Relaxed crystal structures

SrCo2P2 (I4/mmm), relaxed in PBE:
{"group": "I4/mmm", "cell": {"a": 3.787, "c": 11.6}, "sites": [["Sr", "2a", 0, 0, 0], ["Co", "4d", 0, 0.5, 0.25], ["P", "4e", 0, 0, 0.3487]]}

Sc2HfCo (Cmcm), relaxed in PBE:
{"group": "Cmcm", "cell": {"a": 3.293, "b": 10.931, "c": 8.819}, "sites": [["Hf", "4c", 0, 0.427, 0.25], ["Sc", "8f", 0, 0.1364, 0.0681], ["Co", "4c", 0, 0.7514, 0.25]]}

Sc3Co (Cmcm), relaxed in PBE:
{"group": "Cmcm", "cell": {"a": 3.425, "b": 11.067, "c": 8.569}, "sites": [["Sc", "4c", 0, 0.4249, 0.25], ["Sc", "8f", 0, 0.1401, 0.0682], ["Co", "4c", 0, 0.753, 0.25]]}
